Relaxed surfaces of SrIr2 (P63/mmc)

Miller indices refer to the conventional cell with roughly a = 5.4 Å, c = 8.9 Å. A slab's termination, or an adsorbate's site, needn't be the most stable one. Unless it was free, the lattice is the bulk crystal's, which may come from another functional.

A (10-10) slab with Sr2 beyond the crystal's formula (Ir16Sr10), relaxed in r2SCAN:
26
Lattice="5.4215 0 0 0 8.9315 0 0 0 26.3555" pbc="T T F"
Sr 2.711 1.97 7.745
Sr 0 4.928 8.992
Sr 0 8.431 9.061
Ir 2.711 6.728 9.351
Ir 1.277 2.252 10.2
Ir 4.145 2.252 10.2
Ir 2.711 0.003 10.7
Ir 2.711 4.508 10.678
Ir 1.286 6.695 11.534
Ir 4.136 6.695 11.534
Sr 0 0.574 12.47
Ir 2.711 2.225 12.457
Sr 0 3.902 12.462
Sr 2.711 5.029 13.894
Ir 0 6.707 13.898
Sr 2.711 8.357 13.886
Ir 1.425 2.236 14.821
Ir 3.997 2.236 14.821
Ir 0 4.424 15.678
Ir 0 8.928 15.655
Ir 1.434 6.68 16.155
Ir 3.987 6.68 16.155
Ir 0 2.203 17.004
Sr 2.711 0.501 17.295
Sr 2.711 4.003 17.364
Sr 0 6.962 18.61

A (10-10) slab with Sr5 beyond the crystal's formula (Ir34Sr22), relaxed in r2SCAN:
56
Lattice="5.4215 0 0 0 17.8629 0 0 0 26.3555" pbc="T T F"
Sr 2.711 3.975 7.45
Sr 2.711 0.401 7.471
Sr 2.711 11.786 7.79
Ir 0 2.216 7.934
Sr 0 8.522 8.953
Sr 0 13.931 9.14
Sr 0 5.11 9.209
Ir 2.711 6.706 9.321
Sr 0 17.238 9.255
Ir 2.711 15.584 9.364
Ir 1.424 2.229 9.988
Ir 3.998 2.229 9.988
Ir 1.27 11.151 10.201
Ir 4.152 11.151 10.201
Ir 2.711 4.478 10.735
Ir 2.711 8.905 10.735
Ir 2.711 13.385 10.814
Ir 2.711 17.85 10.781
Ir 1.308 6.717 11.557
Ir 4.113 6.717 11.557
Ir 1.313 15.623 11.605
Ir 4.109 15.623 11.605
Sr 0 0.614 12.398
Ir 2.711 2.218 12.42
Sr 0 3.849 12.365
Sr 0 9.5 12.444
Ir 2.711 11.181 12.451
Sr 0 12.821 12.491
Sr 2.711 5.042 13.864
Ir 0 6.682 13.904
Sr 2.711 8.363 13.912
Ir 0 15.645 13.935
Sr 2.711 14.014 13.991
Sr 2.711 17.249 13.957
Ir 1.398 2.24 14.751
Ir 4.024 2.24 14.751
Ir 1.402 11.146 14.798
Ir 4.019 11.146 14.798
Ir 0 4.478 15.541
Ir 0 0.013 15.574
Ir 0 8.958 15.621
Ir 0 13.385 15.621
Ir 1.441 6.712 16.155
Ir 3.981 6.712 16.155
Ir 1.287 15.634 16.367
Ir 4.134 15.634 16.367
Ir 0 2.279 16.991
Ir 0 11.157 17.034
Sr 2.711 0.625 17.101
Sr 2.711 12.753 17.147
Sr 2.711 3.932 17.216
Sr 2.711 9.34 17.403
Ir 2.711 15.647 18.421
Sr 0 6.077 18.565
Sr 0 13.888 18.906
Sr 0 17.462 18.884

A (10-10) slab with Sr6 beyond the crystal's formula (Ir32Sr22), relaxed in r2SCAN:
54
Lattice="8.9315 0 0 0 10.8431 0 0 0 26.3555" pbc="T T F"
Sr 0.469 2.709 7.71
Sr 4.04 2.718 7.751
Sr 1.525 8.157 7.767
Sr 4.959 5.75 9.05
Sr 4.964 10.547 9.08
Sr 8.323 5.53 9.205
Sr 8.321 10.751 9.24
Ir 6.691 2.705 9.319
Ir 6.793 8.15 9.411
Ir 2.233 1.288 10.036
Ir 2.233 4.134 10.028
Ir 2.235 6.686 10.16
Ir 2.236 9.599 10.175
Ir 4.464 2.705 10.756
Ir 8.929 2.707 10.759
Ir 0.033 8.141 10.879
Ir 4.474 8.141 10.899
Ir 6.675 4.114 11.534
Ir 6.677 1.309 11.562
Ir 6.694 6.737 11.62
Ir 6.697 9.541 11.655
Ir 2.231 2.719 12.33
Sr 3.88 0.02 12.446
Sr 0.584 5.402 12.409
Sr 3.887 5.402 12.385
Ir 2.243 8.128 12.419
Sr 0.6 0.02 12.471
Sr 5.051 2.691 13.91
Sr 8.332 2.69 13.884
Ir 6.689 5.426 13.937
Sr 8.348 8.152 13.947
Sr 5.044 8.151 13.971
Ir 6.7 10.835 14.025
Ir 2.234 4.012 14.7
Ir 2.237 6.817 14.735
Ir 2.254 1.402 14.793
Ir 2.256 9.44 14.821
Ir 4.457 5.413 15.457
Ir 8.899 5.413 15.477
Ir 0.002 0.003 15.596
Ir 4.467 0.006 15.599
Ir 6.695 3.954 16.181
Ir 6.697 6.868 16.195
Ir 6.698 1.422 16.32
Ir 6.698 9.42 16.328
Ir 2.139 5.404 16.945
Ir 2.24 0.006 17.036
Sr 0.61 2.803 17.116
Sr 0.608 8.023 17.151
Sr 3.967 3.007 17.276
Sr 3.973 7.804 17.305
Sr 8.463 0.002 18.646
Sr 7.407 5.397 18.588
Sr 4.892 10.835 18.604

A (10-10) slab with Sr3 beyond the crystal's formula (Ir18Sr12), relaxed in r2SCAN:
30
Lattice="5.4215 0 0 0 8.9315 0 0 0 26.3555" pbc="T T F"
Sr 2.711 0.444 7.476
Sr 2.711 4.022 7.476
Ir 0 2.233 7.938
Sr 0 5.079 9.24
Sr 0 8.318 9.24
Ir 2.711 6.699 9.32
Ir 1.416 2.233 10.009
Ir 4.006 2.233 10.009
Ir 2.711 4.469 10.808
Ir 2.711 8.928 10.808
Ir 1.332 6.699 11.61
Ir 4.09 6.699 11.61
Sr 0 0.614 12.393
Ir 2.711 2.233 12.433
Sr 0 3.852 12.393
Ir 0 6.699 13.922
Sr 2.711 5.08 13.962
Sr 2.711 8.318 13.962
Ir 1.379 2.233 14.745
Ir 4.043 2.233 14.745
Ir 0 0.003 15.548
Ir 0 4.462 15.548
Ir 1.295 6.699 16.346
Ir 4.126 6.699 16.346
Ir 0 2.233 17.036
Sr 2.711 0.614 17.116
Sr 2.711 3.852 17.116
Ir 2.711 6.699 18.417
Sr 0 4.91 18.879
Sr 0 8.488 18.879

A (10-10) slab with Sr2 beyond the crystal's formula (Ir48Sr26), relaxed in r2SCAN:
74
Lattice="5.4215 0 0 0 17.8629 0 0 0 31.0507" pbc="T T F"
Sr 2.711 2.205 7.751
Sr 0 8.614 8.904
Sr 0 13.713 8.927
Sr 0 4.975 8.986
Sr 0 17.338 9.016
Ir 2.711 6.687 9.33
Ir 2.711 15.637 9.362
Ir 1.276 2.23 10.202
Ir 4.145 2.23 10.202
Ir 1.328 11.163 10.266
Ir 4.094 11.163 10.266
Ir 2.711 8.889 10.647
Ir 2.711 4.484 10.674
Ir 2.711 13.436 10.679
Ir 2.711 17.84 10.698
Ir 1.276 6.716 11.493
Ir 4.146 6.716 11.493
Ir 1.28 15.613 11.533
Ir 4.141 15.613 11.533
Sr 0 0.546 12.411
Sr 0 3.92 12.4
Sr 0 9.485 12.406
Sr 0 12.844 12.416
Ir 2.711 2.231 12.479
Ir 2.711 11.17 12.57
Sr 2.711 5.093 13.916
Ir 0 6.695 13.861
Sr 2.711 8.303 13.931
Ir 0 15.633 13.901
Sr 2.711 17.239 13.94
Sr 2.711 14.023 13.956
Ir 1.331 2.232 14.721
Ir 4.09 2.232 14.721
Ir 1.314 11.166 14.749
Ir 4.107 11.166 14.749
Ir 0 0 15.525
Ir 0 4.471 15.513
Ir 0 8.931 15.525
Ir 0 13.392 15.538
Ir 1.314 6.697 16.301
Ir 4.107 6.697 16.301
Ir 1.331 15.631 16.33
Ir 4.09 15.631 16.33
Sr 2.711 0.624 17.111
Ir 0 2.23 17.149
Sr 2.711 3.84 17.095
Sr 2.711 9.56 17.12
Sr 2.711 12.769 17.135
Ir 0 11.167 17.189
Ir 2.711 6.693 18.48
Sr 0 5.018 18.635
Sr 0 8.378 18.645
Ir 2.711 15.632 18.572
Sr 0 17.317 18.639
Sr 0 13.943 18.65
Ir 1.28 2.25 19.518
Ir 4.141 2.25 19.518
Ir 1.276 11.147 19.558
Ir 4.146 11.147 19.558
Ir 2.711 0.023 20.352
Ir 2.711 4.427 20.372
Ir 2.711 8.974 20.403
Ir 2.711 13.378 20.377
Ir 1.328 6.7 20.785
Ir 4.094 6.7 20.785
Ir 1.276 15.633 20.848
Ir 4.145 15.633 20.848
Ir 2.711 2.226 21.689
Ir 2.711 11.176 21.721
Sr 0 0.525 22.034
Sr 0 4.15 22.124
Sr 0 9.248 22.146
Sr 0 12.888 22.065
Sr 2.711 15.658 23.3

A (10-10) slab with Sr7 beyond the crystal's formula (Ir34Sr24), relaxed in r2SCAN:
58
Lattice="8.9315 0 0 0 10.8431 0 0 0 26.3555" pbc="T T F"
Sr 0.44 2.824 7.571
Sr 4.026 2.824 7.571
Sr 0.437 8.021 7.569
Sr 4.029 8.021 7.569
Ir 2.233 5.425 7.899
Sr 5.056 0 9.243
Sr 8.341 0 9.243
Ir 6.699 2.707 9.324
Sr 5.099 5.422 9.324
Sr 8.298 5.422 9.324
Ir 6.699 8.137 9.34
Ir 2.233 4.028 10.015
Ir 2.233 6.815 10.009
Ir 2.233 1.281 10.062
Ir 2.233 9.563 10.058
Ir 0.007 2.685 10.804
Ir 4.459 2.685 10.804
Ir 0.01 8.156 10.812
Ir 4.456 8.156 10.812
Ir 6.699 1.325 11.604
Ir 6.699 4.081 11.638
Ir 6.699 6.757 11.642
Ir 6.699 9.52 11.603
Ir 2.233 2.66 12.377
Sr 0.624 5.424 12.404
Sr 3.842 5.424 12.404
Ir 2.233 8.177 12.386
Sr 0.586 10.839 12.43
Sr 3.879 10.839 12.43
Sr 5.052 2.715 13.926
Sr 8.345 2.715 13.926
Ir 6.699 0.051 13.978
Ir 6.699 5.377 13.969
Sr 5.09 8.13 13.951
Sr 8.308 8.13 13.951
Ir 2.233 6.797 14.714
Ir 2.233 9.473 14.718
Ir 2.233 1.386 14.752
Ir 2.233 4.034 14.752
Ir 4.476 5.398 15.543
Ir 8.922 5.398 15.543
Ir 4.473 0.026 15.551
Ir 8.925 0.026 15.551
Ir 6.699 1.429 16.294
Ir 6.699 3.991 16.297
Ir 6.699 6.738 16.347
Ir 6.699 9.526 16.341
Ir 2.233 0.004 17.031
Ir 2.233 5.417 17.015
Sr 0.633 8.132 17.032
Sr 3.833 8.132 17.032
Sr 0.59 2.711 17.113
Sr 3.875 2.711 17.113
Ir 6.699 8.129 18.456
Sr 4.902 5.533 18.786
Sr 8.495 5.533 18.786
Sr 4.906 10.73 18.784
Sr 8.491 10.73 18.784

A (10-10) slab with Sr beyond the crystal's formula (Ir22Sr12), relaxed in r2SCAN:
34
Lattice="5.4215 0 0 0 8.9315 0 0 0 27.9205" pbc="T T F"
Sr 0 4.801 7.593
Sr 0 8.596 7.593
Ir 1.318 2.233 8.679
Ir 4.103 2.233 8.679
Ir 2.711 0.001 9.4
Ir 2.711 4.465 9.4
Ir 1.374 6.699 9.9
Ir 4.048 6.699 9.9
Sr 0 0.588 10.917
Sr 0 3.877 10.917
Ir 2.711 2.233 10.955
Ir 0 6.699 12.183
Sr 2.711 5.092 12.408
Sr 2.711 8.305 12.408
Ir 1.339 2.233 13.231
Ir 4.083 2.233 13.231
Ir 0 0 13.96
Ir 0 4.466 13.96
Ir 1.339 6.699 14.689
Ir 4.083 6.699 14.689
Sr 2.711 0.626 15.513
Sr 2.711 3.839 15.513
Ir 0 2.233 15.738
Sr 0 5.054 17.004
Ir 2.711 6.699 16.966
Sr 0 8.343 17.004
Ir 1.374 2.233 18.02
Ir 4.048 2.233 18.02
Ir 2.711 -0.001 18.521
Ir 2.711 4.466 18.521
Ir 1.318 6.699 19.241
Ir 4.103 6.699 19.241
Sr 0 0.335 20.327
Sr 0 4.131 20.327
